Relaxed crystal structures

BeInF3 (Pnma), relaxed in r2SCAN+rVV10:
{"group": "Pnma", "cell": {"a": 4.579, "b": 5.877, "c": 10.79}, "sites": [["Be", "4c", 0.2037, 0.25, 0.1666], ["In", "4c", 0.3215, 0.25, 0.8806], ["F", "4c", 0.3731, 0.25, 0.2937], ["F", "8d", 0.227, 0.5393, 0.5886]]}

BeInF3 (Pbcm), relaxed in r2SCAN+rVV10:
{"group": "Pbcm", "cell": {"a": 4.729, "b": 11.893, "c": 4.959}, "sites": [["In", "4d", 0.8689, 0.4077, 0.25], ["Be", "4d", 0.3836, 0.1804, 0.25], ["F", "4d", 0.0653, 0.1838, 0.25], ["F", "4d", 0.516, 0.0651, 0.25], ["F", "4c", 0.5048, 0.25, 0]]}

BeInF3 (Pca21), relaxed in r2SCAN+rVV10:
{"group": "Pca2_1", "cell": {"a": 8.737, "b": 6.644, "c": 5.043}, "sites": [["In", "4a", 0.3971, 0.1006, 0.17], ["Be", "4a", 0.166, 0.535, 0.2837], ["F", "4a", 0.1747, 0.3003, 0.2923], ["F", "4a", 0.0009, 0.6104, 0.2778], ["F", "4a", 0.2507, 0.619, 0.0347]]}

BeInF3 (Pbca), relaxed in r2SCAN+rVV10:
{"group": "Pbca", "cell": {"a": 13.302, "b": 8.743, "c": 5.047}, "sites": [["In", "8c", 0.0508, 0.396, 0.2374], ["Be", "8c", 0.2684, 0.1663, 0.3523], ["F", "8c", 0.1513, 0.1754, 0.3604], ["F", "8c", 0.3057, 0.0011, 0.3475], ["F", "8c", 0.3105, 0.2503, 0.1029]]}
